Relaxed structures from a DFT study of (CH3)2NNH2 adsorbed on Mo/N-terminated β-Mo2N(001)

They can include metastable forms and reference structures, such as a clean host or a free molecule. Learned potentials proposed many of the starting structures, and made any amorphous part.

A slab (C2H8Mo72N38), relaxed in rev-vdW-DF2 with the first 72 atoms held:
120
Lattice="12.0037 0 0 -3.0009 9.0027 0 0 0 27.5" pbc="T T F"
Mo 1.511 1.5 6
Mo 7.512 1.5 6
Mo -1.49 4.501 6
Mo 4.511 4.501 6
Mo 1.51 7.502 6
Mo 7.512 7.502 6
N 0.01 0 6.094
N 6.012 0 6.094
N 3.011 3.001 6.094
N 9.013 3.001 6.094
N 0.01 6.002 6.094
N 6.012 6.002 6.094
Mo 4.511 1.5 6.189
Mo 10.513 1.5 6.189
Mo 1.511 4.501 6.189
Mo 7.512 4.501 6.189
Mo -1.49 7.502 6.189
Mo 4.511 7.502 6.189
Mo 3.011 0 7.997
Mo 9.013 0 7.997
Mo 0.01 3.001 7.997
Mo 6.012 3.001 7.997
Mo 3.011 6.002 7.997
Mo 9.013 6.002 7.997
N 1.511 1.5 8.091
N 7.512 1.5 8.091
N -1.49 4.501 8.091
N 4.511 4.501 8.091
N 1.51 7.502 8.091
N 7.512 7.502 8.091
Mo 0.01 0 8.185
Mo 6.012 0 8.185
Mo 3.011 3.001 8.185
Mo 9.013 3.001 8.185
Mo 0.01 6.002 8.185
Mo 6.012 6.002 8.185
Mo 4.511 1.5 9.993
Mo 10.513 1.5 9.993
Mo 1.511 4.501 9.993
Mo 7.512 4.501 9.993
Mo -1.49 7.502 9.993
Mo 4.511 7.502 9.993
N 3.011 0 10.088
N 9.013 0 10.088
N 0.01 3.001 10.088
N 6.012 3.001 10.088
N 3.011 6.002 10.088
N 9.013 6.002 10.088
Mo 1.511 1.5 10.182
Mo 7.512 1.5 10.182
Mo -1.49 4.501 10.182
Mo 4.511 4.501 10.182
Mo 1.51 7.502 10.182
Mo 7.512 7.502 10.182
Mo 0.01 0 11.99
Mo 6.012 0 11.99
Mo 3.011 3.001 11.99
Mo 9.013 3.001 11.99
Mo 0.01 6.002 11.99
Mo 6.012 6.002 11.99
N 4.511 1.5 12.084
N 10.513 1.5 12.084
N 1.511 4.501 12.084
N 7.512 4.501 12.084
N -1.49 7.502 12.084
N 4.511 7.502 12.084
Mo 3.011 0 12.178
Mo 9.013 0 12.178
Mo 0.01 3.001 12.178
Mo 6.012 3.001 12.178
Mo 3.011 6.002 12.178
Mo 9.013 6.002 12.178
N 3.002 2.996 14.029
N 6.013 0.006 14.056
N 9.014 2.997 14.066
Mo 4.507 4.496 14.119
N 0.011 5.999 14.064
N 6.014 5.995 14.054
N -2.992 9.001 14.068
Mo 1.518 1.521 14.174
Mo 7.519 1.499 14.172
Mo -1.491 4.502 14.163
Mo 1.504 7.505 14.153
Mo 7.512 7.501 14.161
Mo 4.509 1.495 14.262
Mo 10.521 1.501 14.268
Mo 1.517 4.483 14.273
Mo 7.527 4.511 14.263
Mo -1.492 7.497 14.266
Mo 4.514 7.5 14.255
Mo 9.002 0 15.992
Mo -0.007 2.99 15.998
Mo 5.959 2.977 16.005
Mo 3.005 6.018 15.968
Mo 9.005 5.989 15.989
Mo -0.008 8.977 15.958
Mo 3.038 8.958 16.048
Mo 3.062 2.973 16.096
Mo 9.034 3.004 16.066
Mo 0.027 5.984 16.062
Mo 6.048 6.06 16.055
Mo -2.991 8.997 16.068
N 4.511 4.563 16.217
N 1.51 1.506 16.324
N 7.519 1.495 16.326
N -1.486 4.509 16.332
N 1.499 7.507 16.327
N 7.534 7.52 16.34
N 5.318 2.958 18.201
H 4.056 0.708 18.337
N 3.837 2.804 18.337
H 5.554 3.913 18.505
H 5.784 2.301 18.844
H 3.563 4.85 18.781
H 2.481 1.319 18.939
C 3.566 1.488 18.946
C 3.319 3.873 19.221
H 2.226 3.776 19.263
H 3.946 1.447 19.985
H 3.749 3.789 20.237

A slab (C2H8Mo72N38), relaxed in rev-vdW-DF2 with the first 72 atoms held:
120
Lattice="12.0037 0 0 -3.0009 9.0027 0 0 0 27.5" pbc="T T F"
Mo 1.511 1.5 6
Mo 7.512 1.5 6
Mo -1.49 4.501 6
Mo 4.511 4.501 6
Mo 1.51 7.502 6
Mo 7.512 7.502 6
N 0.01 0 6.094
N 6.012 0 6.094
N 3.011 3.001 6.094
N 9.013 3.001 6.094
N 0.01 6.002 6.094
N 6.012 6.002 6.094
Mo 4.511 1.5 6.189
Mo 10.513 1.5 6.189
Mo 1.511 4.501 6.189
Mo 7.512 4.501 6.189
Mo -1.49 7.502 6.189
Mo 4.511 7.502 6.189
Mo 3.011 0 7.997
Mo 9.013 0 7.997
Mo 0.01 3.001 7.997
Mo 6.012 3.001 7.997
Mo 3.011 6.002 7.997
Mo 9.013 6.002 7.997
N 1.511 1.5 8.091
N 7.512 1.5 8.091
N -1.49 4.501 8.091
N 4.511 4.501 8.091
N 1.51 7.502 8.091
N 7.512 7.502 8.091
Mo 0.01 0 8.185
Mo 6.012 0 8.185
Mo 3.011 3.001 8.185
Mo 9.013 3.001 8.185
Mo 0.01 6.002 8.185
Mo 6.012 6.002 8.185
Mo 4.511 1.5 9.993
Mo 10.513 1.5 9.993
Mo 1.511 4.501 9.993
Mo 7.512 4.501 9.993
Mo -1.49 7.502 9.993
Mo 4.511 7.502 9.993
N 3.011 0 10.088
N 9.013 0 10.088
N 0.01 3.001 10.088
N 6.012 3.001 10.088
N 3.011 6.002 10.088
N 9.013 6.002 10.088
Mo 1.511 1.5 10.182
Mo 7.512 1.5 10.182
Mo -1.49 4.501 10.182
Mo 4.511 4.501 10.182
Mo 1.51 7.502 10.182
Mo 7.512 7.502 10.182
Mo 0.01 0 11.99
Mo 6.012 0 11.99
Mo 3.011 3.001 11.99
Mo 9.013 3.001 11.99
Mo 0.01 6.002 11.99
Mo 6.012 6.002 11.99
N 4.511 1.5 12.084
N 10.513 1.5 12.084
N 1.511 4.501 12.084
N 7.512 4.501 12.084
N -1.49 7.502 12.084
N 4.511 7.502 12.084
Mo 3.011 0 12.178
Mo 9.013 0 12.178
Mo 0.01 3.001 12.178
Mo 6.012 3.001 12.178
Mo 3.011 6.002 12.178
Mo 9.013 6.002 12.178
N 3.003 2.995 14.028
N 6.013 0.007 14.054
N 9.014 2.997 14.066
Mo 4.505 4.497 14.114
N 0.012 5.998 14.062
N 6.016 5.995 14.054
Mo 1.504 7.506 14.147
N -2.991 9.001 14.069
Mo 1.518 1.522 14.175
Mo 7.511 1.503 14.176
Mo -1.492 4.502 14.163
Mo 7.512 7.5 14.164
Mo 4.514 1.498 14.268
Mo 10.523 1.5 14.269
Mo 1.515 4.479 14.272
Mo 7.531 4.512 14.263
Mo -1.492 7.495 14.265
Mo 4.516 7.499 14.254
Mo 9.002 0.003 15.993
Mo -0.004 2.992 15.999
Mo 5.961 2.993 16.008
Mo 3.005 6.018 15.961
Mo 9.009 5.993 15.989
Mo 0.003 8.981 15.968
Mo 3.058 2.965 16.099
Mo 9.034 2.996 16.065
Mo 0.027 5.98 16.059
Mo 6.047 6.053 16.052
Mo 3.037 8.941 16.051
Mo -2.986 8.991 16.068
N 4.507 4.557 16.209
N 1.507 1.502 16.325
N 7.509 1.495 16.329
N -1.489 4.505 16.332
N 1.496 7.5 16.322
N 7.531 7.519 16.341
N 5.274 2.686 18.193
H 5.484 1.679 18.291
N 3.803 2.84 18.341
H 3.504 0.76 18.584
H 4.032 4.93 18.576
H 5.743 3.189 18.961
C 3.257 1.698 19.107
H 2.164 1.799 19.14
C 3.559 4.089 19.099
H 2.475 4.254 19.138
H 3.672 1.677 20.131
H 3.966 4.002 20.125

A slab (C2H8Mo72N38), relaxed in rev-vdW-DF2 with the first 72 atoms held:
120
Lattice="12.0037 0 0 -3.0009 9.0027 0 0 0 27.5" pbc="T T F"
Mo 1.511 1.5 6
Mo 7.512 1.5 6
Mo -1.49 4.501 6
Mo 4.511 4.501 6
Mo 1.51 7.502 6
Mo 7.512 7.502 6
N 0.01 0 6.094
N 6.012 0 6.094
N 3.011 3.001 6.094
N 9.013 3.001 6.094
N 0.01 6.002 6.094
N 6.012 6.002 6.094
Mo 4.511 1.5 6.189
Mo 10.513 1.5 6.189
Mo 1.511 4.501 6.189
Mo 7.512 4.501 6.189
Mo -1.49 7.502 6.189
Mo 4.511 7.502 6.189
Mo 3.011 0 7.997
Mo 9.013 0 7.997
Mo 0.01 3.001 7.997
Mo 6.012 3.001 7.997
Mo 3.011 6.002 7.997
Mo 9.013 6.002 7.997
N 1.511 1.5 8.091
N 7.512 1.5 8.091
N -1.49 4.501 8.091
N 4.511 4.501 8.091
N 1.51 7.502 8.091
N 7.512 7.502 8.091
Mo 0.01 0 8.185
Mo 6.012 0 8.185
Mo 3.011 3.001 8.185
Mo 9.013 3.001 8.185
Mo 0.01 6.002 8.185
Mo 6.012 6.002 8.185
Mo 4.511 1.5 9.993
Mo 10.513 1.5 9.993
Mo 1.511 4.501 9.993
Mo 7.512 4.501 9.993
Mo -1.49 7.502 9.993
Mo 4.511 7.502 9.993
N 3.011 0 10.088
N 9.013 0 10.088
N 0.01 3.001 10.088
N 6.012 3.001 10.088
N 3.011 6.002 10.088
N 9.013 6.002 10.088
Mo 1.511 1.5 10.182
Mo 7.512 1.5 10.182
Mo -1.49 4.501 10.182
Mo 4.511 4.501 10.182
Mo 1.51 7.502 10.182
Mo 7.512 7.502 10.182
Mo 0.01 0 11.99
Mo 6.012 0 11.99
Mo 3.011 3.001 11.99
Mo 9.013 3.001 11.99
Mo 0.01 6.002 11.99
Mo 6.012 6.002 11.99
N 4.511 1.5 12.084
N 10.513 1.5 12.084
N 1.511 4.501 12.084
N 7.512 4.501 12.084
N -1.49 7.502 12.084
N 4.511 7.502 12.084
Mo 3.011 0 12.178
Mo 9.013 0 12.178
Mo 0.01 3.001 12.178
Mo 6.012 3.001 12.178
Mo 3.011 6.002 12.178
Mo 9.013 6.002 12.178
N 3.019 3.006 14.023
N 0.008 0.006 14.054
N 6.01 0.004 14.064
Mo 1.514 1.507 14.122
N 9.013 3.004 14.067
N 0.008 5.996 14.051
N 6.014 6.003 14.068
Mo 1.516 7.501 14.145
Mo 7.511 1.5 14.166
Mo -1.487 4.492 14.175
Mo 4.503 4.479 14.172
Mo 7.516 7.502 14.162
Mo 4.502 1.517 14.275
Mo 10.505 1.497 14.266
Mo 1.508 4.501 14.268
Mo 7.504 4.501 14.269
Mo -1.492 7.505 14.257
Mo 4.51 7.504 14.265
Mo 9.018 0.009 15.987
Mo 0.061 3.017 16.02
Mo 6.026 3.014 15.998
Mo -0.012 6.037 16.041
Mo 3.034 6.033 15.969
Mo 9.021 5.998 15.992
Mo 0.019 8.987 15.976
Mo 5.998 0.016 16.062
Mo 2.967 3.036 16.097
Mo 8.984 2.995 16.065
Mo 6.007 6.011 16.068
Mo 8.978 8.947 16.052
N 1.51 1.443 16.219
N 7.505 1.491 16.335
N -1.496 4.499 16.326
N 4.513 4.501 16.324
N 1.521 7.496 16.316
N 7.492 7.483 16.339
N 2.246 3 18.271
N 0.769 3.207 18.331
H 1.092 5.289 18.297
H 2.416 2.013 18.504
H 0.381 1.188 18.818
H -0.545 4.765 18.837
C 0.53 4.548 18.895
H 2.696 3.571 19.004
C 0.167 2.189 19.221
H 11.083 2.336 19.216
H 0.864 4.597 19.95
H 0.56 2.28 20.251

A slab (C2H8Mo72N38), relaxed in rev-vdW-DF2 with the first 72 atoms held:
120
Lattice="12.0037 0 0 -3.0009 9.0027 0 0 0 27.5" pbc="T T F"
Mo 1.511 1.5 6
Mo 7.512 1.5 6
Mo -1.49 4.501 6
Mo 4.511 4.501 6
Mo 1.51 7.502 6
Mo 7.512 7.502 6
N 0.01 0 6.094
N 6.012 0 6.094
N 3.011 3.001 6.094
N 9.013 3.001 6.094
N 0.01 6.002 6.094
N 6.012 6.002 6.094
Mo 4.511 1.5 6.189
Mo 10.513 1.5 6.189
Mo 1.511 4.501 6.189
Mo 7.512 4.501 6.189
Mo -1.49 7.502 6.189
Mo 4.511 7.502 6.189
Mo 3.011 0 7.997
Mo 9.013 0 7.997
Mo 0.01 3.001 7.997
Mo 6.012 3.001 7.997
Mo 3.011 6.002 7.997
Mo 9.013 6.002 7.997
N 1.511 1.5 8.091
N 7.512 1.5 8.091
N -1.49 4.501 8.091
N 4.511 4.501 8.091
N 1.51 7.502 8.091
N 7.512 7.502 8.091
Mo 0.01 0 8.185
Mo 6.012 0 8.185
Mo 3.011 3.001 8.185
Mo 9.013 3.001 8.185
Mo 0.01 6.002 8.185
Mo 6.012 6.002 8.185
Mo 4.511 1.5 9.993
Mo 10.513 1.5 9.993
Mo 1.511 4.501 9.993
Mo 7.512 4.501 9.993
Mo -1.49 7.502 9.993
Mo 4.511 7.502 9.993
N 3.011 0 10.088
N 9.013 0 10.088
N 0.01 3.001 10.088
N 6.012 3.001 10.088
N 3.011 6.002 10.088
N 9.013 6.002 10.088
Mo 1.511 1.5 10.182
Mo 7.512 1.5 10.182
Mo -1.49 4.501 10.182
Mo 4.511 4.501 10.182
Mo 1.51 7.502 10.182
Mo 7.512 7.502 10.182
Mo 0.01 0 11.99
Mo 6.012 0 11.99
Mo 3.011 3.001 11.99
Mo 9.013 3.001 11.99
Mo 0.01 6.002 11.99
Mo 6.012 6.002 11.99
N 4.511 1.5 12.084
N 10.513 1.5 12.084
N 1.511 4.501 12.084
N 7.512 4.501 12.084
N -1.49 7.502 12.084
N 4.511 7.502 12.084
Mo 3.011 0 12.178
Mo 9.013 0 12.178
Mo 0.01 3.001 12.178
Mo 6.012 3.001 12.178
Mo 3.011 6.002 12.178
Mo 9.013 6.002 12.178
N 6.021 0.004 14.028
N 0.011 0.004 14.067
N 3.009 2.996 14.055
N 9.016 3.002 14.066
Mo 4.508 4.506 14.138
N 0.007 6.009 14.051
N 6.012 6.006 14.06
Mo 1.513 7.511 14.124
Mo 1.513 1.498 14.177
Mo 7.507 1.479 14.167
Mo -1.492 4.502 14.16
Mo 7.512 7.503 14.165
Mo 4.51 1.498 14.27
Mo 10.507 1.502 14.268
Mo 1.509 4.505 14.256
Mo 7.514 4.507 14.262
Mo -1.5 7.5 14.266
Mo 4.503 7.517 14.271
Mo 3.053 0.013 16.027
Mo 9.026 0.017 15.997
Mo 0.018 2.999 15.992
Mo 6.03 3.038 15.963
Mo -0.023 5.945 16.045
Mo 3.019 5.99 15.975
Mo 9.017 6.015 15.988
Mo 5.969 0.015 16.096
Mo 3 3.036 16.05
Mo 9.001 3.006 16.066
Mo 5.997 6.017 16.058
Mo 8.985 8.997 16.066
N 1.506 7.447 16.22
N 1.503 1.503 16.323
N 7.504 1.495 16.318
N 4.52 4.503 16.309
N 10.489 4.483 16.334
N 7.503 7.495 16.333
N 5.177 0.438 18.235
H 5.257 1.469 18.195
N 3.732 0.143 18.338
H 3.226 2.178 18.635
H 1.18 7.089 18.553
H 5.649 0.113 19.095
H 1.986 0.998 19.133
C 3.064 1.204 19.124
H -0.467 7.581 19.055
C 0.594 7.864 19.063
H 0.945 7.975 20.108
H 3.46 1.236 20.155

A slab (C2H8Mo72N38), relaxed in rev-vdW-DF2 with the first 72 atoms held:
120
Lattice="12.0037 0 0 -3.0009 9.0027 0 0 0 27.5" pbc="T T F"
Mo 1.511 1.5 6
Mo 7.512 1.5 6
Mo -1.49 4.501 6
Mo 4.511 4.501 6
Mo 1.51 7.502 6
Mo 7.512 7.502 6
N 0.01 0 6.094
N 6.012 0 6.094
N 3.011 3.001 6.094
N 9.013 3.001 6.094
N 0.01 6.002 6.094
N 6.012 6.002 6.094
Mo 4.511 1.5 6.189
Mo 10.513 1.5 6.189
Mo 1.511 4.501 6.189
Mo 7.512 4.501 6.189
Mo -1.49 7.502 6.189
Mo 4.511 7.502 6.189
Mo 3.011 0 7.997
Mo 9.013 0 7.997
Mo 0.01 3.001 7.997
Mo 6.012 3.001 7.997
Mo 3.011 6.002 7.997
Mo 9.013 6.002 7.997
N 1.511 1.5 8.091
N 7.512 1.5 8.091
N -1.49 4.501 8.091
N 4.511 4.501 8.091
N 1.51 7.502 8.091
N 7.512 7.502 8.091
Mo 0.01 0 8.185
Mo 6.012 0 8.185
Mo 3.011 3.001 8.185
Mo 9.013 3.001 8.185
Mo 0.01 6.002 8.185
Mo 6.012 6.002 8.185
Mo 4.511 1.5 9.993
Mo 10.513 1.5 9.993
Mo 1.511 4.501 9.993
Mo 7.512 4.501 9.993
Mo -1.49 7.502 9.993
Mo 4.511 7.502 9.993
N 3.011 0 10.088
N 9.013 0 10.088
N 0.01 3.001 10.088
N 6.012 3.001 10.088
N 3.011 6.002 10.088
N 9.013 6.002 10.088
Mo 1.511 1.5 10.182
Mo 7.512 1.5 10.182
Mo -1.49 4.501 10.182
Mo 4.511 4.501 10.182
Mo 1.51 7.502 10.182
Mo 7.512 7.502 10.182
Mo 0.01 0 11.99
Mo 6.012 0 11.99
Mo 3.011 3.001 11.99
Mo 9.013 3.001 11.99
Mo 0.01 6.002 11.99
Mo 6.012 6.002 11.99
N 4.511 1.5 12.084
N 10.513 1.5 12.084
N 1.511 4.501 12.084
N 7.512 4.501 12.084
N -1.49 7.502 12.084
N 4.511 7.502 12.084
Mo 3.011 0 12.178
Mo 9.013 0 12.178
Mo 0.01 3.001 12.178
Mo 6.012 3.001 12.178
Mo 3.011 6.002 12.178
Mo 9.013 6.002 12.178
N 0.006 0 14.058
N 3.011 2.998 14.064
N 9.01 2.996 14.059
N 0.009 6 14.062
N 6.011 6.005 14.053
N 3.012 8.999 14.053
Mo 1.513 1.499 14.159
Mo 7.515 1.5 14.163
Mo -1.491 4.5 14.154
Mo 4.511 4.505 14.156
Mo 1.515 7.501 14.159
Mo 7.51 7.506 14.161
Mo 4.515 1.503 14.266
Mo 10.514 1.5 14.267
Mo 1.516 4.507 14.266
Mo 7.51 4.502 14.264
Mo -1.491 7.499 14.26
Mo 4.504 7.495 14.261
Mo 0.002 2.99 15.986
Mo 6.006 2.998 15.992
Mo 2.992 5.985 15.973
Mo 9.014 6 15.989
Mo 0.006 8.997 15.984
Mo 6.004 8.994 16.028
Mo 0.054 0.013 16.056
Mo 6.001 0.002 16.055
Mo 3.012 2.994 16.062
Mo 9.024 3.046 16.058
Mo 0.002 6.003 16.061
Mo 6.014 5.989 16.056
N 1.523 1.509 16.333
N 7.506 1.529 16.301
N -1.475 4.506 16.328
N 4.504 4.502 16.319
N 1.504 7.503 16.321
N 7.542 7.494 16.298
H 5.293 6.504 18.243
H 3.526 8.261 18.24
N 9.123 0.106 18.307
H 8.957 1.101 18.521
H 7.117 8.95 18.52
C 5.679 6.942 19.208
C 3.958 8.646 19.208
H 6.785 0.726 19.279
H 6.763 6.778 19.273
N 5.372 8.352 19.316
H 5.18 6.406 20.027
H 3.427 8.138 20.023
